Relaxed crystal structures

CaPbCl4 (C2/m), relaxed in r2SCAN+rVV10:
{"group": "C2/m", "cell": {"a": 13.5, "b": 4.172, "c": 7.341, "beta": 122.23}, "sites": [["Ca", "2a", 0, 0, 0], ["Pb", "2d", 0, 0.5, 0.5], ["Cl", "4i", 0.1276, 0, 0.8106], ["Cl", "4i", 0.3759, 0, 0.7245]]}

Pb2Bi2Se5 (P-3m1), relaxed in r2SCAN+rVV10:
{"group": "P-3m1", "cell": {"a": 4.223, "c": 16.877}, "sites": [["Pb", "2d", "1/3", "2/3", 0.1089], ["Bi", "2c", 0, 0, 0.3298], ["Se", "1a", 0, 0, 0], ["Se", "2d", "1/3", "2/3", 0.4186], ["Se", "2d", "1/3", "2/3", 0.7833]]}

PbIF (P4/nmm), relaxed in r2SCAN+rVV10:
{"group": "P4/nmm", "origin": 2, "cell": {"a": 4.21, "c": 8.906}, "sites": [["Pb", "2c", 0.25, 0.25, 0.1607], ["I", "2c", 0.25, 0.25, 0.6654], ["F", "2a", 0.75, 0.25, 0]]}

PbSc2I2 (R-3m), relaxed in r2SCAN+rVV10:
{"group": "R-3m", "cell": {"a": 4.159, "c": 31.088}, "sites": [["Pb", "3a", 0, 0, 0], ["Sc", "6c", 0, 0, 0.3859], ["I", "6c", 0, 0, 0.2222]]}

Pb3(BO3)2 (R-3), relaxed in r2SCAN+rVV10:
{"group": "R-3", "cell": {"a": 5.158, "c": 23.551}, "sites": [["Pb", "3a", 0, 0, 0], ["Pb", "6c", 0, 0, 0.2147], ["B", "6c", 0, 0, 0.4016], ["O", "18f", 0.0161, 0.2748, 0.4013]]}
